Relaxed surfaces of InAl2BeSiN5 (P21)

Miller indices refer to the conventional cell with roughly a = 5.3 Å, b = 5.0 Å, c = 8.2 Å, beta = 109.1°. A slab's termination, or an adsorbate's site, needn't be the most stable one. Unless it was free, the lattice is the bulk crystal's, which may come from another functional.

A (100) slab (12 Al, 6 Be, 6 In, 30 N and 6 Si atoms), relaxed in r2SCAN with the first 24 atoms held:
60
Lattice="4.9997 0 0 0 8.2717 0 0 0 28.8522" pbc="T T F"
Be 4.973 0.667 11.633
N 3.207 0.91 11.632
N 0.606 4.255 12.194
Al 2.46 4.098 12.317
Al 4.96 5.956 12.53
N 3.106 5.798 12.653
N 0.707 0.873 13.215
Be 2.473 1.115 13.214
In 0.007 2.813 13.664
N 2.847 2.944 13.774
Al 2.503 6.502 14.243
N 0.579 6.56 14.261
N 3.228 8.222 14.351
Si 4.979 8.237 14.493
Si 2.479 3.599 15.379
N 0.728 3.614 15.52
Al 0.003 5.334 15.628
N 3.079 5.276 15.61
N 0.347 0.62 16.097
In 2.507 0.752 16.208
Be 4.973 2.45 16.658
N 3.207 2.692 16.657
N 0.606 6.038 17.219
Al 2.46 5.88 17.342
N 0.656 2.491 7.061
Al 2.381 2.484 7.464
N 3.15 4.08 7.585
Al 4.917 4.003 7.652
N 0.82 7.432 8.327
In 0.017 1.048 8.472
Be 2.364 7.737 8.584
N 2.866 1.155 8.722
Al 2.519 4.806 9.132
N 0.588 4.812 9.239
N 3.255 6.52 9.334
Si 0.007 6.511 9.481
Si 2.476 1.838 10.364
N 0.727 1.832 10.454
N 3.078 3.518 10.562
Al 0.01 3.551 10.602
N 0.343 7.116 11.12
In 2.493 7.243 11.241
Al 4.958 7.745 17.551
N 3.104 7.589 17.662
N 0.704 2.617 18.222
Be 2.473 2.913 18.24
In 0.003 4.559 18.647
N 2.825 4.693 18.769
N 0.604 0.054 19.344
Al 2.531 8.252 19.299
N 3.243 1.702 19.413
Si 4.996 1.744 19.559
Si 2.536 5.383 20.436
N 3.134 7.007 20.53
Al 4.923 6.993 20.472
N 0.772 5.382 20.607
N 0.38 2.477 21.079
In 2.464 2.567 21.215
Be 4.884 4.074 21.32
N 3.332 4.384 21.567

A (101) slab (12 Al, 6 Be, 6 In, 30 N and 6 Si atoms), relaxed in r2SCAN:
60
Lattice="4.9997 0 0 0 11.2394 0 0 0 24.9326" pbc="T T F"
In 4.945 0.275 7.187
N 2.868 0.421 7.303
N 0.816 9.736 7.73
Be 2.379 10.145 7.825
N 3.123 3.336 7.859
Al 4.891 3.35 8.054
Si 2.524 1.785 8.334
N 0.758 1.819 8.451
N 3.122 6.4 8.543
Al 4.877 6.449 8.661
N 0.638 4.81 8.809
Al 2.504 4.732 8.939
N 3.251 9.353 9.063
Si 4.995 9.435 9.192
Al 2.515 7.724 9.612
N 0.591 7.814 9.72
N 3.203 1.552 9.948
Be 4.952 1.282 10.073
N 0.336 10.722 10.381
In 2.498 10.88 10.419
In 0.006 4.179 10.884
N 2.843 4.357 10.862
Be 2.479 2.475 11.217
N 0.704 2.248 11.356
N 3.076 7.269 11.46
Al 4.993 7.334 11.493
Si 2.486 5.664 12.002
N 0.73 5.74 12.135
Al 4.953 10.35 12.19
N 3.104 10.247 12.353
N 0.604 8.673 12.579
Al 2.453 8.57 12.742
N 3.23 1.94 12.797
Si 4.986 2.016 12.93
Al 2.493 0.347 13.44
N 0.576 0.411 13.473
N 3.204 5.433 13.577
Be 4.979 5.206 13.716
In 2.506 3.501 14.048
N 0.343 3.324 14.071
In 4.997 8.04 14.513
N 2.836 8.199 14.551
Be 2.452 6.398 14.859
N 0.703 6.128 14.985
N 3.091 11.106 15.213
Al 0.015 11.196 15.32
Si 2.495 9.485 15.741
N 0.751 9.567 15.87
Al 0.004 2.949 15.994
N 3.138 2.871 16.124
Al 2.377 1.232 16.272
N 0.623 1.281 16.389
N 3.258 5.862 16.481
Si 0.024 5.896 16.599
Al 2.391 4.33 16.879
N 0.623 4.345 17.074
Be 4.879 8.775 17.107
N 3.316 9.184 17.203
N 0.368 7.259 17.629
In 2.445 7.406 17.746

A (10-1) slab (12 Al, 6 Be, 6 In, 30 N and 6 Si atoms), relaxed in r2SCAN with the first 23 atoms held:
60
Lattice="4.9997 0 0 0 8.2073 0 0 0 28.7225" pbc="T T F"
N 3.106 4.573 11.425
Al 4.96 4.773 11.424
Si 2.479 1.165 12.234
N 0.728 1.091 12.355
Be 4.973 7.681 12.541
N 3.207 7.873 12.689
Al 2.503 4.156 13.113
N 0.579 4.191 13.163
N 3.079 2.35 13.444
Al 0.003 2.385 13.493
N 0.707 6.875 13.917
Be 2.473 7.067 14.065
N 3.228 5.45 14.251
Si 4.979 5.375 14.372
Al 2.46 1.767 15.182
N 0.606 1.967 15.182
In 0.007 8.134 15.46
N 2.847 8.17 15.628
N 0.347 4.911 16.042
In 2.507 4.947 16.21
N 3.106 2.907 16.489
Al 4.96 3.106 16.488
Si 2.479 7.706 17.298
N 0.734 2.642 7.304
Si 2.362 2.53 7.516
N 3.27 1.173 7.555
Be 4.896 1.235 7.641
N 0.592 5.704 8.133
Al 2.366 5.616 8.221
N 3.085 3.91 8.328
Al 0.014 3.969 8.368
Be 2.411 0.203 8.584
N 0.694 0.236 8.749
N 3.217 6.979 9.054
Si 4.98 6.927 9.187
N 0.59 3.578 10.12
Al 2.443 3.382 10.2
In 0.03 1.504 10.377
N 2.895 1.647 10.629
N 0.323 6.578 10.93
In 2.5 6.639 11.125
N 0.726 7.633 17.422
Be 4.968 6.02 17.573
N 3.218 6.208 17.713
N 0.579 2.508 18.219
Al 2.506 2.459 18.17
N 3.064 0.671 18.542
Al 4.988 0.697 18.566
N 0.705 5.227 18.957
Be 2.482 5.469 19.138
N 3.232 3.788 19.281
Si 4.979 3.731 19.382
N 0.577 0.271 20.315
Al 2.444 0.067 20.415
In 4.891 6.438 20.493
N 2.787 6.433 20.578
N 0.356 3.283 21.044
In 2.464 3.319 21.203
Al 4.81 1.56 21.342
N 3.074 1.341 21.646

A (301) slab (28 Al, 14 Be, 14 In, 70 N and 14 Si atoms), relaxed in r2SCAN with the first 60 atoms held:
140
Lattice="4.9997 0 0 0 27.0676 0 0 0 26.7381" pbc="T T F"
N 3.228 17.031 11.624
N 0.347 26.141 11.68
N 3.207 1.213 11.845
N 0.606 4.605 11.776
Al 4.96 6.338 11.79
Be 2.473 9.836 11.826
Al 2.503 15.321 11.837
N 0.579 15.381 11.844
Si 4.979 17.072 11.76
In 2.507 26.291 11.764
Be 4.973 0.975 11.891
Al 2.46 4.473 11.926
N 3.106 6.207 11.94
N 0.707 9.599 11.871
N 3.079 22.498 11.872
Al 0.003 22.559 11.879
In 0.007 11.588 11.952
N 2.847 11.738 12.037
Si 2.479 20.807 11.956
N 0.728 20.848 12.092
N 3.228 8.903 13.159
N 0.347 18.014 13.215
Si 4.979 8.944 13.295
In 2.507 18.163 13.299
N 0.606 23.545 13.312
Al 4.96 25.278 13.326
N 0.707 1.471 13.407
Be 2.473 1.708 13.361
Al 2.503 7.193 13.373
N 0.579 7.253 13.379
Al 0.003 14.431 13.415
N 3.079 14.37 13.408
Be 4.973 19.915 13.426
N 3.207 20.153 13.381
In 0.007 3.46 13.488
Si 2.479 12.679 13.492
Al 2.46 23.413 13.462
N 3.106 25.146 13.475
N 2.847 3.61 13.572
N 0.728 12.721 13.628
N 3.228 0.775 14.695
Si 4.979 0.816 14.831
N 0.347 9.886 14.751
In 2.507 10.035 14.835
N 0.606 15.417 14.847
N 3.079 6.242 14.943
Al 0.003 6.303 14.95
N 3.207 12.025 14.916
Al 4.96 17.15 14.861
N 0.707 20.41 14.942
Be 2.473 20.648 14.896
Al 2.503 26.133 14.908
N 0.579 26.193 14.915
Si 2.479 4.551 15.027
Be 4.973 11.787 14.962
Al 2.46 15.285 14.997
N 3.106 17.018 15.011
In 0.007 22.4 15.023
N 2.847 22.55 15.107
N 0.728 4.593 15.163
N 0.661 1.881 7.052
N 3.156 3.536 7.271
In 4.949 8.834 7.332
Al 4.922 3.476 7.351
N 0.825 6.977 7.356
Al 2.385 1.949 7.45
N 2.873 8.953 7.49
Be 2.385 7.35 7.564
N 3.259 6.245 8.535
N 0.651 20.806 8.615
In 0.02 0.741 8.718
Al 2.526 4.539 8.655
Si 0.006 6.273 8.673
N 0.597 4.573 8.756
N 3.12 11.607 8.844
N 3.15 22.463 8.831
N 2.868 0.889 8.943
Si 2.525 9.982 8.855
Al 4.917 22.405 8.904
N 0.822 25.919 8.889
N 0.758 9.98 8.967
Al 4.891 11.561 9.013
Al 2.377 20.874 9.002
Be 2.365 26.265 9.089
N 3.259 25.202 10.046
N 0.637 12.754 10.144
N 0.344 7.194 10.168
Al 2.522 23.482 10.205
Si 0.012 25.229 10.196
Al 0.011 3.609 10.343
N 3.08 3.565 10.306
In 2.502 7.345 10.257
N 3.204 9.311 10.34
Al 2.503 12.64 10.283
In 0.017 19.672 10.294
N 0.59 23.516 10.296
Si 2.477 1.882 10.424
Be 4.955 9.023 10.374
N 3.109 14.35 10.413
N 0.787 17.766 10.445
N 0.729 1.893 10.51
Al 4.864 14.364 10.458
N 2.855 19.804 10.49
Be 2.339 18.088 10.644
Be 4.851 3.465 16.148
N 0.341 1.824 16.21
In 2.436 1.952 16.325
Al 2.363 7.263 16.329
N 3.243 19.713 16.268
Al 4.907 25.132 16.32
N 3.287 3.828 16.351
N 0.608 7.278 16.374
N 0.704 12.316 16.444
Be 2.456 12.616 16.414
Si 4.996 19.788 16.406
N 3.117 25.171 16.38
Al 0.003 8.988 16.507
In 4.994 14.273 16.547
Al 2.53 18 16.48
N 0.605 18.088 16.509
N 3.138 8.871 16.644
N 2.824 14.417 16.631
Si 2.535 23.549 16.602
N 0.769 23.584 16.774
Be 4.878 22.421 17.719
Al 2.394 10.066 17.776
N 3.263 11.642 17.821
N 0.374 20.803 17.761
N 0.624 10.023 17.945
Si 0.028 11.649 17.933
N 3.136 17.028 17.929
Al 4.923 17.008 17.878
In 2.462 20.92 17.865
N 3.327 22.776 17.902
Si 2.536 15.418 18.138
N 0.775 15.457 18.306
Be 4.888 14.299 19.243
N 0.386 12.699 19.276
In 2.458 12.814 19.433
N 3.337 14.657 19.435

A (10-2) slab (12 Al, 6 Be, 6 In, 30 N and 6 Si atoms), relaxed in r2SCAN with the first 24 atoms held:
60
Lattice="4.9997 0 0 0 11.0969 0 0 0 25.4775" pbc="T T F"
N 0.579 2.638 10.817
Al 2.503 2.629 10.757
In 0.007 8.892 10.915
N 2.847 8.848 11.081
Al 2.46 10.657 11.508
N 0.606 10.834 11.599
Be 4.973 6.027 11.857
N 3.207 6.13 12.076
Si 4.979 3.14 12.434
N 3.228 3.261 12.36
N 0.728 7.551 12.429
Si 2.479 7.672 12.355
N 0.707 4.682 12.713
Be 2.473 4.785 12.932
N 3.106 11.074 13.19
Al 4.96 0.155 13.281
N 0.347 1.964 13.708
In 2.507 1.92 13.874
Al 0.003 8.183 14.032
N 3.079 8.174 13.972
Al 2.503 9.932 14.502
N 0.579 9.94 14.562
In 0.007 5.098 14.661
N 2.847 5.054 14.827
In 4.921 1.625 7.278
N 2.835 1.528 7.364
N 0.589 3.536 7.754
Al 2.324 3.185 7.917
N 3.245 9.892 8.251
Be 4.839 9.832 8.356
N 3.201 7.04 8.54
Si 2.491 0.257 8.551
Be 2.442 8.52 8.634
N 0.713 0.199 8.655
N 0.7 8.45 8.818
Si 4.803 7.017 8.879
N 3.091 3.798 9.435
Al 4.946 3.956 9.443
N 0.344 5.752 9.921
In 2.493 5.78 10.065
N 3.064 0.864 10.206
Al 4.988 0.882 10.3
Al 2.456 6.871 15.25
N 0.595 7.044 15.365
Be 4.983 2.2 15.798
N 3.223 2.318 15.834
Si 2.495 3.845 16.149
N 3.253 10.6 16.119
N 0.741 3.735 16.231
Si 0.026 10.521 16.217
Be 2.383 0.982 16.361
N 0.785 0.899 16.45
N 3.104 7.332 17.029
Al 4.979 7.448 17.107
N 0.349 9.26 17.413
In 2.435 9.281 17.519
Al 4.92 4.566 17.637
N 3.135 4.415 17.667
Al 2.356 5.989 18.009
N 0.604 6.115 18.268

A (20-1) slab (16 Al, 8 Be, 8 In, 40 N and 8 Si atoms), relaxed in r2SCAN:
80
Lattice="4.9997 0 0 0 15.5929 0 0 0 23.5511" pbc="T T F"
N 0.629 3.236 7.18
N 0.343 6.413 7.286
In 2.425 6.412 7.252
N 0.82 15.287 7.384
Al 2.342 3.052 7.546
N 0.613 12.51 7.517
N 0.762 9.354 7.61
Al 2.391 12.533 7.58
Be 2.355 15.487 7.688
Si 2.374 9.39 7.854
Al 4.989 4.753 7.98
N 3.26 14.079 7.986
In 0.007 1.447 8.058
N 3.128 4.57 8.142
Si 0.025 14.015 8.143
Be 0.043 7.829 8.172
Al 0.037 10.925 8.239
N 3.107 10.914 8.239
N 2.869 1.443 8.338
N 3.266 8.069 8.331
Al 2.507 4.723 9.907
N 0.748 7.561 9.888
N 0.313 14.113 9.935
N 0.589 4.748 9.954
Be 2.471 7.735 9.987
N 0.59 11.05 10.036
Si 2.468 1.569 10.1
In 2.47 14.197 10.104
N 0.728 1.534 10.189
Al 2.433 10.9 10.17
N 3.248 6.292 10.588
Si 0.002 6.252 10.713
Al 0.013 3.14 10.799
N 3.081 3.104 10.788
Be 4.977 0.045 10.9
In 0.011 9.211 10.938
Al 4.953 12.547 10.916
N 3.212 0.32 11.027
N 3.096 12.379 10.993
N 2.855 9.31 11.073
N 0.355 6.351 12.479
N 0.712 15.341 12.524
Al 2.453 3.114 12.635
N 0.596 3.282 12.558
In 2.511 6.45 12.613
Be 2.478 0.023 12.651
Si 2.502 9.409 12.838
Al 2.513 12.521 12.752
N 0.581 12.557 12.764
N 0.748 9.369 12.963
In 4.97 1.464 13.447
Al 4.933 4.761 13.381
N 3.228 14.127 13.362
N 3.09 4.611 13.515
Si 4.968 14.092 13.451
N 2.813 1.548 13.617
Be 4.971 7.926 13.564
Al 0.007 10.938 13.645
N 3.089 10.913 13.598
N 3.248 8.1 13.663
N 0.766 7.592 15.22
N 0.369 14.218 15.213
N 0.608 4.747 15.312
Al 2.537 4.736 15.312
Si 2.524 1.645 15.408
Be 2.543 7.832 15.38
N 0.629 11.091 15.409
In 2.507 14.214 15.493
N 0.76 1.582 15.565
Al 2.489 10.908 15.571
Si 4.874 6.271 15.697
Be 4.855 0.174 15.863
N 3.262 6.306 15.941
Al 4.89 3.128 15.971
N 3.113 3.151 16.034
Al 4.842 12.609 16.005
N 3.32 0.374 16.168
N 2.843 9.248 16.265
In 4.925 9.249 16.299
N 3.129 12.425 16.371

A (10-2) slab (24 Al, 12 Be, 12 In, 60 N and 12 Si atoms), relaxed in r2SCAN with the first 48 atoms held:
120
Lattice="4.9997 0 0 0 22.1938 0 0 0 26.166" pbc="T T F"
N 3.079 0.871 10.915
N 3.079 11.968 10.915
Al 0.003 0.88 10.975
Al 0.003 11.977 10.975
Al 2.503 2.629 11.445
Al 2.503 13.726 11.445
N 0.579 2.638 11.505
N 0.579 13.734 11.505
In 0.007 8.892 11.604
In 0.007 19.989 11.604
N 2.847 8.848 11.77
N 2.847 19.945 11.77
Al 2.46 10.657 12.197
Al 2.46 21.753 12.197
N 0.606 10.834 12.287
N 0.606 21.931 12.287
Be 4.973 6.027 12.545
Be 4.973 17.124 12.545
N 3.207 6.13 12.764
N 3.207 17.227 12.764
N 3.228 3.261 13.049
Si 2.479 7.672 13.044
N 3.228 14.358 13.049
Si 2.479 18.769 13.044
Si 4.979 3.14 13.122
N 0.728 7.551 13.117
Si 4.979 14.237 13.122
N 0.728 18.648 13.117
N 0.707 4.682 13.402
N 0.707 15.779 13.402
Be 2.473 4.785 13.621
Be 2.473 15.882 13.621
N 3.106 11.074 13.879
N 3.106 22.171 13.879
Al 4.96 0.155 13.969
Al 4.96 11.252 13.969
N 0.347 1.964 14.396
N 0.347 13.061 14.396
In 2.507 1.92 14.562
In 2.507 13.017 14.562
Al 0.003 8.183 14.721
N 3.079 8.174 14.661
Al 0.003 19.28 14.721
N 3.079 19.271 14.661
Al 2.503 9.932 15.191
Al 2.503 21.029 15.191
N 0.579 9.94 15.251
N 0.579 21.037 15.251
N 3.094 4.695 7.203
Al 4.846 4.826 7.46
Al 2.408 6.248 7.813
N 0.624 6.407 7.778
In 4.923 1.535 7.96
In 4.943 12.737 7.963
N 2.837 1.562 8.074
N 2.86 12.635 8.056
Al 2.47 3.374 8.377
N 0.593 3.483 8.445
N 0.605 14.649 8.439
Al 2.339 14.292 8.606
N 3.276 9.911 9.012
N 3.265 21.012 8.951
Be 4.876 9.851 9.101
Be 4.856 20.924 9.056
N 3.23 7.091 9.211
N 3.214 18.151 9.234
Si 2.515 0.288 9.252
Si 4.985 6.985 9.295
N 0.74 11.326 9.339
Si 2.515 11.376 9.255
Be 2.46 19.634 9.342
N 0.739 0.196 9.355
N 0.716 19.55 9.51
N 0.713 8.507 9.628
Be 2.467 8.615 9.631
Si 4.817 18.117 9.568
N 3.084 3.784 10.117
N 3.101 14.898 10.128
Al 4.957 15.053 10.134
Al 4.948 3.951 10.223
N 0.334 5.775 10.606
N 0.353 16.851 10.607
In 2.513 5.757 10.801
In 2.501 16.882 10.752
In 0.013 5.055 15.365
In 0.001 16.124 15.414
N 2.834 5.036 15.56
N 2.853 16.155 15.559
Al 2.448 6.861 15.943
N 0.584 7.027 16.049
Al 2.457 17.952 16.032
N 0.601 18.108 16.038
Be 4.967 2.196 16.535
N 3.213 2.305 16.538
Si 2.317 14.889 16.598
N 3.215 13.456 16.656
N 3.239 10.616 16.811
Be 4.96 13.372 16.824
N 3.24 21.68 16.827
Si 2.485 3.827 16.871
Si 0.015 10.524 16.914
N 0.714 14.855 16.932
Si 0.015 21.63 16.911
N 0.73 3.721 16.955
Be 2.377 0.961 17.065
Be 2.356 12.082 17.11
N 0.776 0.901 17.154
N 0.765 11.994 17.215
Al 4.839 18.714 17.56
N 3.093 7.329 17.721
N 3.105 18.357 17.727
Al 4.969 7.438 17.79
N 0.337 9.25 18.092
N 0.36 20.371 18.11
In 2.423 9.276 18.206
In 2.443 20.269 18.203
N 3.123 4.405 18.388
Al 4.908 4.564 18.353
Al 2.346 5.986 18.706
N 0.594 6.117 18.963
